Relaxed structures: Pnnm PtGe2(010) on Fm-3m Au(100)

2 cells of PtGe2(010) on 4 of Au(100), with [001] along [011]; the film is strained by +1.0% and −1.1% in the plane and +0.1% along its normal. The learned potential PET-MAD placed the film on the substrate, for up to three pairs of terminations. DFT then relaxed up to 6 Å on each side of the interface, with the rest of the substrate held and the rest of the film rigid, and the same atoms of each slab alone.

The strained slab of Pnnm PtGe2(010) alone (16 Ge and 8 Pt atoms), relaxed in r2SCAN+rVV10:
24
Lattice="5.8147 0 0 0 5.8147 0 0 0 24" pbc="T T F"
Ge 1.474 0.33 6.634
Ge 4.381 0.33 6.634
Pt 0.02 2.172 7.479
Pt 2.928 2.172 7.479
Ge 1.474 4.135 8.109
Ge 4.381 4.135 8.109
Ge 0.019 1.181 9.708
Ge 2.927 1.181 9.708
Pt 1.472 5.071 10.453
Pt 4.38 5.071 10.453
Ge 0.019 3.148 11.24
Ge 2.926 3.148 11.24
Ge 1.47 0.258 12.751
Ge 4.377 0.258 12.751
Pt 0.015 2.172 13.56
Pt 2.923 2.172 13.56
Ge 1.469 4.12 14.31
Ge 4.376 4.12 14.31
Ge 0.017 1.199 15.91
Ge 2.925 1.199 15.91
Pt 1.468 5.056 16.578
Pt 4.375 5.056 16.578
Ge 0.014 3.177 17.47
Ge 2.921 3.177 17.47
